Relaxed surfaces of SnHg2 (P-3m1)

Miller indices refer to the conventional cell with roughly a = 3.3 Å, c = 7.8 Å. A slab's termination, or an adsorbate's site, needn't be the most stable one. Unless it was free, the lattice is the bulk crystal's, which may come from another functional.

A (10-11) slab (12 Hg and 6 Sn atoms), relaxed in r2SCAN+rVV10 with the first 8 atoms held:
18
Lattice="3.3317 0 0 1.6659 8.275 0 0 0 29.5666" pbc="T T F"
Hg 1.666 3.119 11.61
Hg 1.666 0.126 12.549
Sn 3.332 5.257 13.431
Hg 3.332 2.113 14.314
Hg 1.666 7.395 15.253
Sn 1.666 4.251 16.135
Hg 1.666 1.106 17.018
Hg 3.332 6.389 17.957
Hg 1.628 0.185 7.19
Sn 3.295 5.434 7.487
Hg 3.291 2.729 8.377
Hg 3.319 0.382 10.004
Sn 1.629 5.765 10.058
Sn 3.369 3.743 19.509
Hg 3.344 0.85 19.563
Hg 1.707 6.778 21.19
Sn 1.703 4.073 22.08
Hg 1.704 1.047 22.376

A (01-12) slab (28 Hg and 14 Sn atoms), relaxed in r2SCAN+rVV10 with the first 18 atoms held:
42
Lattice="3.3317 0 0 0 19.334 0 0 0 29.7768" pbc="T T F"
Hg 1.666 6.136 11.77
Hg 1.666 15.803 11.77
Sn 0 3.445 12.574
Sn 0 13.112 12.574
Hg 1.666 0.753 13.377
Hg 1.666 10.42 13.377
Hg 0 7.859 14.085
Hg 0 17.526 14.085
Sn 1.666 5.167 14.888
Sn 1.666 14.834 14.888
Hg 0 2.476 15.692
Hg 0 12.143 15.692
Hg 1.666 9.581 16.399
Hg 1.666 19.248 16.399
Sn 0 6.89 17.203
Sn 0 16.557 17.203
Hg 1.666 4.198 18.007
Hg 1.666 13.865 18.007
Hg 3.301 3.657 6.689
Hg 1.651 13.548 6.905
Sn 1.657 10.535 7.494
Sn 3.307 0.764 7.629
Hg 1.649 7.754 8.448
Hg 3.306 17.233 8.468
Hg 1.638 4.889 9.026
Hg 3.317 14.444 9.382
Sn 1.639 2.002 9.928
Sn 3.324 11.398 9.92
Hg 1.638 18.53 10.848
Hg 3.315 8.697 11.054
Hg 3.311 11.304 18.722
Hg 1.633 1.471 18.929
Sn 1.632 18 19.849
Sn 3.322 8.604 19.857
Hg 3.315 5.558 20.395
Hg 1.632 15.112 20.751
Hg 3.301 2.769 21.309
Hg 1.645 12.247 21.328
Sn 3.3 19.237 22.148
Sn 1.654 9.466 22.283
Hg 1.648 6.454 22.871
Hg 3.296 16.345 23.088

A (01-14) slab (40 Hg and 20 Sn atoms), relaxed in r2SCAN+rVV10 with the first 24 atoms held:
60
Lattice="6.6634 0 0 0 13.9052 0 0 0 28.8533" pbc="T T F"
Sn 0 4.79 12.013
Sn 3.332 4.79 12.013
Hg 0 9.455 11.968
Hg 3.332 9.455 11.968
Hg 0 0.125 12.057
Hg 3.332 0.125 12.057
Sn 1.666 7.185 13.622
Sn 4.998 7.185 13.622
Hg 1.666 11.85 13.577
Hg 4.998 11.85 13.577
Hg 1.666 2.519 13.667
Hg 4.998 2.519 13.667
Hg 0 0.339 15.187
Hg 3.332 0.339 15.187
Sn 0 9.579 15.231
Sn 3.332 9.579 15.231
Hg 0 4.914 15.276
Hg 3.332 4.914 15.276
Hg 1.666 2.734 16.796
Hg 4.998 2.734 16.796
Sn 1.666 11.974 16.841
Sn 4.998 11.974 16.841
Hg 1.666 7.309 16.885
Hg 4.998 7.309 16.885
Hg 0.001 2.527 6.698
Hg 3.335 2.527 6.698
Hg 1.772 7.271 6.762
Hg 5.104 7.291 6.771
Sn 4.985 11.936 7.696
Sn 1.656 11.977 7.696
Hg 1.672 4.712 8.288
Hg 5.004 4.721 8.283
Hg 0.106 9.39 8.481
Hg 3.414 9.386 8.486
Sn 3.355 0.408 8.893
Sn 6.656 0.407 8.891
Hg 0.024 6.973 10.066
Hg 3.352 6.969 10.067
Sn 1.655 2.652 10.406
Sn 4.989 2.674 10.413
Hg 1.692 11.617 10.564
Hg 5.025 11.611 10.566
Hg 0.009 5.194 18.313
Hg 3.33 5.193 18.313
Sn 0.032 0.26 18.399
Sn 3.301 0.26 18.399
Hg 5.011 9.744 18.743
Hg 1.68 9.756 18.753
Sn 4.999 2.48 19.916
Sn 1.666 2.574 20.03
Hg 0.003 7.74 20.384
Hg 3.311 7.739 20.384
Hg 3.325 12.059 20.52
Hg 6.651 12.059 20.52
Sn 3.423 4.887 21.19
Sn 6.579 4.887 21.191
Hg 1.661 0.359 22.097
Hg 4.993 0.363 22.111
Hg 4.981 9.886 22.14
Hg 1.649 9.892 22.163

A (11-22) slab (20 Hg and 10 Sn atoms), relaxed in r2SCAN+rVV10 with the first 12 atoms held:
30
Lattice="5.7707 0 0 0 8.441 0 0 0 29.0332" pbc="T T F"
Hg 4.809 0.452 11.732
Sn 0 5.811 12.221
Hg 0.962 2.729 12.71
Hg 1.924 8.236 13.262
Sn 2.885 5.153 13.751
Hg 3.847 2.071 14.24
Hg 4.809 7.578 14.793
Sn 0 4.496 15.282
Hg 0.962 1.413 15.771
Hg 1.924 6.921 16.324
Sn 2.885 3.838 16.813
Hg 3.847 0.756 17.301
Hg 0.941 1.437 6.857
Hg 3.968 0.444 7.89
Sn 3.183 6.086 7.902
Hg 3.639 3.252 7.967
Sn 0.316 6.075 9.105
Hg 0.721 3.256 9.554
Hg 1.424 0.479 9.922
Sn 3.044 6.481 10.864
Hg 3.635 3.183 11.066
Hg 5.021 6.466 17.967
Sn 5.612 3.168 18.169
Hg 1.461 0.729 19.112
Hg 2.165 6.393 19.479
Sn 2.569 3.574 19.928
Hg 4.688 0.764 21.143
Sn 5.473 3.563 21.131
Hg 5.017 6.397 21.066
Hg 1.945 8.213 22.176

A (11-21) slab (20 Hg and 10 Sn atoms), relaxed in r2SCAN+rVV10 with the first 14 atoms held:
30
Lattice="5.7707 0 0 2.8853 7.9325 0 0 0 30.0468" pbc="T T F"
Hg 1.924 1.181 11.506
Hg 3.847 3.603 12.026
Sn 5.771 6.183 12.58
Hg 4.809 0.831 13.135
Hg 6.732 3.253 13.655
Sn 2.885 5.834 14.209
Hg 1.924 0.481 14.763
Hg 3.847 2.903 15.284
Sn 5.771 5.484 15.838
Hg 4.809 0.131 16.392
Hg 0.962 2.554 16.912
Sn 2.885 5.134 17.466
Hg 4.809 7.714 18.021
Hg 3.847 2.204 18.541
Hg 5.982 3.849 6.935
Hg 1.336 1.128 8.034
Sn 3.256 6.269 8.145
Hg 3.206 3.389 8.296
Sn 6.13 6.248 9.365
Hg 4.418 1.13 9.704
Hg 6.393 3.504 10.294
Sn 3.049 6.606 11.131
Sn 5.607 4.711 18.916
Hg 8.034 7.813 19.753
Hg 1.352 2.255 20.342
Sn 2.526 5.069 20.682
Hg 5.45 7.928 21.75
Sn 5.4 5.048 21.902
Hg 4.434 2.256 22.013
Hg 8.445 7.468 23.112

A (01-13) slab (16 Hg and 8 Sn atoms), relaxed in r2SCAN+rVV10 with the first 12 atoms held:
24
Lattice="3.3317 0 0 -1.6659 11.6223 0 0 0 30.285" pbc="T T F"
Sn 1.666 2.149 11.592
Hg 1.666 6.775 12.194
Hg 1.666 11.294 12.916
Sn 0 4.298 13.518
Hg 0 8.924 14.12
Hg 1.666 1.82 14.842
Sn 1.666 6.447 15.443
Hg 1.666 11.073 16.045
Hg 0 3.969 16.767
Sn 0 8.596 17.369
Hg 1.666 1.6 17.97
Hg 1.666 6.118 18.693
Hg 0 5.001 7.083
Hg 1.666 2.42 8.161
Hg 1.666 7.204 8.758
Sn 1.666 11.58 9.945
Hg 0 4.668 10.236
Hg 0 9.02 10.802
Hg 0 3.74 19.822
Sn 1.666 9.396 19.994
Sn 1.666 0.417 20.544
Hg 0 7.26 21.42
Sn 0 2.36 22.399
Hg 1.666 5.011 22.425

A (10-13) slab (16 Hg and 8 Sn atoms), relaxed in r2SCAN+rVV10 with the first 10 atoms held:
24
Lattice="3.3317 0 0 1.6659 11.6223 0 0 0 29.1219" pbc="T T F"
Sn 3.332 0.878 11.673
Hg 3.332 4.071 12.355
Hg 3.332 7.157 12.916
Sn 3.332 10.351 13.598
Hg 1.666 1.922 14.28
Hg 1.666 5.008 14.842
Sn 1.666 8.202 15.524
Hg 1.666 11.396 16.206
Hg 3.332 2.859 16.767
Sn 3.332 6.053 17.449
Hg 3.357 2.435 6.789
Hg 3.37 8.551 7.952
Sn 3.332 5.34 8.219
Hg 1.722 0.064 8.425
Sn 1.669 3.106 9.895
Hg 1.665 6.546 10.513
Hg 1.709 9.593 10.582
Hg 3.288 8.96 18.54
Hg 1.667 0.384 18.609
Sn 1.663 3.824 19.227
Hg 1.609 6.866 20.697
Sn 3.331 1.59 20.903
Hg 1.627 10.002 21.17
Hg 3.306 4.496 22.333

A (10-12) slab (42 Hg and 21 Sn atoms), relaxed in r2SCAN+rVV10 with the first 36 atoms held:
63
Lattice="3.3317 0 0 0 29.001 0 0 0 30.5484" pbc="T T F"
Sn 0 2.777 11.802
Hg 0 6.043 11.834
Hg 0 9.179 11.77
Sn 0 12.444 11.802
Hg 0 15.71 11.834
Hg 0 18.846 11.77
Sn 0 22.111 11.802
Hg 0 25.377 11.834
Hg 0 28.513 11.77
Sn 1.666 1.055 14.117
Hg 1.666 4.321 14.149
Hg 1.666 7.456 14.085
Sn 1.666 10.722 14.117
Hg 1.666 13.988 14.149
Hg 1.666 17.123 14.085
Sn 1.666 20.389 14.117
Hg 1.666 23.655 14.149
Hg 1.666 26.79 14.085
Hg 0 5.734 16.399
Sn 0 9 16.432
Hg 0 15.401 16.399
Sn 0 18.667 16.432
Hg 0 25.068 16.399
Sn 0 28.334 16.432
Hg 0 2.598 16.464
Hg 0 12.265 16.464
Hg 0 21.932 16.464
Hg 1.666 4.012 18.714
Sn 1.666 7.277 18.746
Hg 1.666 13.679 18.714
Sn 1.666 16.944 18.746
Hg 1.666 23.346 18.714
Sn 1.666 26.611 18.746
Hg 1.666 0.876 18.779
Hg 1.666 10.543 18.779
Hg 1.666 20.21 18.779
Sn 0 3.561 6.38
Hg 0 6.444 6.464
Sn 0 12.103 6.465
Hg 0 0.484 6.621
Hg 0 9.259 6.57
Hg 0 26.986 8.88
Sn 1.666 3.585 8.988
Sn 1.666 12.591 9.019
Hg 1.666 15.541 9.107
Hg 1.666 24.431 9.107
Hg 1.666 6.567 9.213
Hg 1.666 9.564 9.233
Hg 1.666 18.446 9.177
Hg 1.666 0.63 9.331
Sn 1.666 21.492 9.25
Hg 0 9.406 21.176
Sn 0 6.48 21.321
Sn 0 17.752 21.296
Sn 0 26.674 21.348
Hg 0 0.618 21.42
Hg 0 3.497 21.397
Sn 1.666 14.962 21.366
Hg 0 20.823 21.365
Hg 0 23.724 21.374
Hg 0 12.28 21.553
Hg 1.666 10.481 23.777
Hg 1.666 7.412 24.03
